Relaxed structures from a DFT study of interstitial H in amorphous InGaZnO4 (cooled at 270 K/ps)

They can include metastable forms and reference structures, such as a clean host or a free molecule. Learned potentials proposed many of the starting structures, and made any amorphous part.

A periodic cell (Ga24HIn24O96Zn24, charge -1), relaxed in r2SCAN:
169
Lattice="12.9558 0 0 0 12.9558 0 0 0 12.9558" pbc="T T T"
O 4.496 4.368 0.201
O 9.488 6.812 0.33
Ga 10.202 5.139 0.397
Zn 4.573 11.948 0.352
O 10.566 1.332 0.657
Zn 4.417 2.247 0.667
Zn 7.613 3.436 0.731
Ga 5.412 5.987 0.835
Ga 1.903 10.723 0.823
O 5.959 10.598 0.953
O 11.783 4.571 1.146
O 3.906 7.011 1.087
O 7.877 12.823 1.08
Zn 12.281 0.039 1.263
O 2.533 1.596 1.258
O 9.359 3.808 1.339
O 9.853 9.873 1.267
O 12.1 8.006 1.419
O 0.308 11.246 1.463
O 4.87 0.351 1.667
In 0.336 5.986 1.724
Zn 9.789 7.986 1.74
O 6.209 2.588 1.792
Ga 10.956 2.862 1.806
O 1.738 4.38 1.76
O 12.609 1.862 2.002
Zn 9.085 11.53 2.029
O 3.135 10.193 2.055
Ga 6.584 0.764 2.168
Ga 1.286 2.639 2.172
In 11.777 10.091 2.288
O 6.202 5.432 2.413
Zn 3.667 8.273 2.578
O 10.895 12.072 2.569
Ga 6.052 10.266 2.804
Zn 3.302 0.652 2.932
O 2.04 6.994 2.995
O 5.595 8.527 2.984
Ga 5.852 3.78 3.217
O 7.78 10.763 3.263
O 9.919 7.373 3.484
O 10.443 2.458 3.562
Zn 10.855 0.606 3.717
O 4.117 3.916 3.745
H 1.66 7.559 3.689
Zn 3.019 5.486 3.753
Zn 6.171 6.879 3.782
O 7.197 0.574 3.872
O 1.674 2.143 3.923
In 11.955 7.106 3.923
O 12.512 9.194 3.937
Ga 3.163 10.777 3.859
O 4.957 11.331 3.878
O 2.164 12.294 3.996
O 4.391 1.433 4.378
O 7.221 3.38 4.401
O 2.976 9.107 4.542
O 4.455 6.561 4.789
Ga 8.293 11.276 4.926
Ga 8.076 1.769 5.035
Ga 3.138 2.756 4.957
O 9.387 12.834 5.135
Zn 11.182 3.102 5.195
O 7.421 6.577 5.166
In 5.482 12.889 5.265
In 1.132 0.552 5.373
O 11.986 0.876 5.429
In 9.145 7.711 5.36
O 2.372 4.526 5.546
O 9.263 9.842 5.527
In 8.125 4.67 5.737
Ga 4.019 8.155 5.689
Zn 12.383 9.477 5.767
O 9.367 2.771 6.042
O 11.305 7.754 5.979
O 12.152 4.338 6.25
O 6.996 11.568 6.206
O 2.451 1.759 6.436
Zn 3.993 5.482 6.413
O 5.363 9.196 6.403
Ga 10.785 12.785 6.388
O 6.856 1.346 6.46
O 9.705 5.793 6.487
O 11.437 11.116 6.75
Ga 0.99 4.591 6.799
O 4.195 12.283 6.814
Ga 11.515 6.138 6.969
O 3.206 7.167 7.032
O 0.877 9.489 7
O 0.381 6.289 7.354
O 8.434 8.156 7.505
In 9.814 9.843 7.536
O 0.94 12.616 7.465
O 7.339 4.402 7.605
Ga 6.608 8.449 7.555
O 4.78 4.358 7.706
In 7.722 12.721 7.737
O 9.791 0.521 7.844
Zn 10.289 2.487 7.896
In 4.688 10.656 7.946
In 6.167 2.614 8.001
In 1.58 7.888 8.025
In 2.967 0.531 8.092
Zn 8.831 6.228 8.242
O 1.721 3.856 8.301
O 5.714 7.037 8.256
In 0.008 10.743 8.36
O 12.142 2.197 8.59
O 11.38 9.287 8.731
Ga 0.042 0.631 8.795
O 10.749 6.462 8.834
O 3.325 9.336 8.848
O 4.298 1.972 8.924
Ga 6.228 5.335 8.878
O 6.351 9.74 8.892
O 8.814 11.155 8.9
O 9.697 3.788 9.13
O 6.939 0.881 9.238
In 3.514 3.989 9.34
O 3.943 12.052 9.549
O 11.91 12.272 9.544
In 4.218 7.59 9.679
O 1.577 1.073 9.781
O 7.775 5.973 9.796
O 6.373 3.533 9.942
O 2.09 7.124 9.901
In 9.907 12.683 9.923
In 0.687 3.102 9.974
Ga 10.853 4.948 9.962
Ga 10.969 8.036 9.966
Zn 7.864 9.755 10.05
O 12.61 4.838 10.222
O 4.747 5.588 10.197
O 1.01 10.608 10.16
In 5.19 0.691 10.45
In 8.351 3.455 10.75
O 9.28 8.344 10.689
In 2.973 10.474 10.701
Ga 0.929 6.037 10.854
O 12.355 7.322 10.918
O 10.126 1.504 10.968
O 2.219 4.456 10.975
Zn 12.635 11.408 11.313
Zn 5.525 4.325 11.528
O 9.903 4.864 11.528
O 4.222 8.839 11.479
In 8.106 6.669 11.719
O 11.458 9.957 11.729
O 3.933 1.688 11.812
O 9.02 12.113 11.823
O 5.813 12.25 11.808
Zn 11.796 1.65 11.989
O 0.497 2.558 11.979
O 7.596 9.864 11.972
In 1.93 0.963 12.121
O 7.736 2.061 12.22
Zn 9.62 9.809 12.243
O 12.934 0.003 12.334
O 7.265 4.742 12.309
In 12.751 8.52 12.501
O 2.79 11.828 12.519
Ga 9.098 0.913 12.578
Zn 2.907 7.779 12.643
O 1.699 9.3 12.616
Ga 7.285 11.594 12.609
O 1.304 6.425 12.706
Zn 5.836 9.027 12.692
O 6.378 7.215 12.771
Zn 2.536 4.634 12.912

A periodic cell (Ga24HIn24O96Zn24, charge -1), relaxed in HSE06:
169
Lattice="12.9558 0 0 0 12.9558 0 0 0 12.9558" pbc="T T T"
O 4.479 4.379 0.208
Ga 10.186 5.145 0.408
O 9.457 6.808 0.352
Zn 4.582 11.966 0.353
O 10.577 1.356 0.624
Zn 4.411 2.236 0.67
Zn 7.628 3.431 0.703
Ga 5.414 6.004 0.821
Ga 1.9 10.713 0.831
O 5.955 10.608 0.957
O 11.772 4.561 1.126
O 3.927 7.049 1.063
O 7.866 12.847 1.067
Zn 12.3 0.043 1.264
O 2.536 1.567 1.256
O 9.827 9.909 1.266
O 9.355 3.817 1.351
O 12.028 8.084 1.428
O 0.323 11.258 1.489
O 4.882 0.364 1.676
O 1.73 4.34 1.744
Zn 9.783 8.018 1.731
O 6.223 2.602 1.787
Ga 10.955 2.86 1.79
In 0.341 5.92 1.754
O 12.612 1.862 1.987
Zn 9.071 11.567 2.026
O 3.123 10.185 2.071
Ga 6.595 0.78 2.169
Ga 1.293 2.606 2.168
In 11.761 10.134 2.273
O 6.176 5.456 2.41
O 10.892 12.099 2.544
Zn 3.681 8.275 2.578
Ga 6.056 10.278 2.805
Zn 3.309 0.636 2.945
O 2.087 6.97 3.009
O 5.602 8.544 3.009
Ga 5.86 3.801 3.202
O 7.776 10.788 3.273
O 10.461 2.46 3.547
O 9.912 7.377 3.476
Zn 10.846 0.605 3.736
H 1.697 7.52 3.701
O 4.134 3.898 3.763
Zn 3.055 5.476 3.78
Zn 6.185 6.89 3.792
In 11.955 7.165 3.83
O 7.206 0.612 3.875
O 1.684 2.12 3.917
O 12.464 9.238 3.931
Ga 3.167 10.765 3.869
O 4.956 11.334 3.883
O 2.171 12.279 4.017
O 4.39 1.411 4.398
O 7.209 3.429 4.412
O 2.982 9.109 4.572
O 4.474 6.562 4.815
Ga 8.309 11.254 4.938
Ga 8.03 1.821 5.038
Ga 3.139 2.734 4.954
O 9.419 12.78 5.127
Zn 11.15 3.124 5.181
O 7.445 6.581 5.169
In 5.492 12.88 5.269
In 1.136 0.533 5.371
O 12.002 0.831 5.429
In 9.172 7.689 5.36
O 2.374 4.508 5.551
O 9.243 9.806 5.557
Ga 4.028 8.153 5.703
In 8.109 4.685 5.776
Zn 12.375 9.455 5.771
O 11.33 7.703 5.926
O 9.352 2.775 6.035
O 12.153 4.349 6.22
O 7.017 11.594 6.204
O 2.442 1.741 6.429
Zn 3.977 5.474 6.417
O 5.366 9.189 6.424
Ga 10.796 12.753 6.382
O 6.843 1.365 6.462
O 9.696 5.792 6.514
Ga 0.983 4.577 6.79
O 11.432 11.087 6.765
O 4.222 12.286 6.831
Ga 11.518 6.123 6.954
O 0.857 9.447 7.019
O 3.224 7.167 7.055
O 0.38 6.268 7.356
O 8.434 8.153 7.529
O 0.953 12.589 7.457
O 7.316 4.383 7.622
Ga 6.614 8.467 7.576
In 9.806 9.837 7.551
O 4.773 4.367 7.716
In 7.732 12.745 7.728
O 9.799 0.505 7.832
Zn 10.296 2.462 7.932
In 6.14 2.609 8.01
In 1.577 7.854 8.02
In 4.685 10.655 7.951
In 2.969 0.525 8.079
O 1.714 3.852 8.294
Zn 8.839 6.269 8.276
O 5.749 7.067 8.33
In 0.014 10.718 8.36
O 12.168 2.179 8.568
O 11.366 9.274 8.736
Ga 0.063 0.613 8.778
O 10.758 6.458 8.844
O 3.34 9.335 8.848
O 4.274 1.977 8.92
Ga 6.207 5.332 8.883
O 6.366 9.787 8.874
O 8.822 11.164 8.888
O 6.883 0.87 9.203
O 9.715 3.772 9.159
In 3.5 3.989 9.327
O 3.933 12.049 9.546
O 11.939 12.248 9.522
In 4.193 7.59 9.687
O 1.586 1.067 9.759
O 7.791 5.895 9.829
O 6.322 3.538 9.944
O 2.063 7.131 9.906
In 9.948 12.641 9.903
In 0.688 3.091 9.958
Ga 10.858 4.952 9.979
Ga 10.961 8.036 9.983
Zn 7.855 9.79 10.057
O 1.025 10.588 10.148
O 12.609 4.819 10.24
O 4.715 5.595 10.185
In 5.165 0.678 10.432
In 8.294 3.588 10.716
O 9.262 8.339 10.69
In 2.976 10.476 10.688
O 10.223 1.432 10.925
Ga 0.916 6.029 10.866
O 12.327 7.304 10.948
O 2.215 4.459 10.956
Zn 12.657 11.386 11.304
Zn 5.49 4.351 11.53
O 9.892 4.898 11.534
O 4.196 8.848 11.471
In 8.101 6.689 11.732
O 11.454 9.948 11.715
O 3.934 1.664 11.813
O 9.011 12.134 11.802
O 5.816 12.28 11.809
Zn 11.846 1.618 11.988
O 0.541 2.532 11.95
O 7.59 9.9 11.97
In 1.948 0.944 12.113
O 7.816 2.123 12.153
Zn 9.616 9.838 12.25
O 7.224 4.775 12.328
O 0.022 12.93 12.336
Ga 9.149 0.95 12.493
In 12.717 8.504 12.522
O 2.8 11.796 12.518
Zn 2.874 7.784 12.647
O 1.65 9.287 12.647
Ga 7.287 11.63 12.603
O 1.282 6.405 12.724
Zn 5.825 9.048 12.684
O 6.374 7.237 12.752
Zn 2.521 4.617 12.898
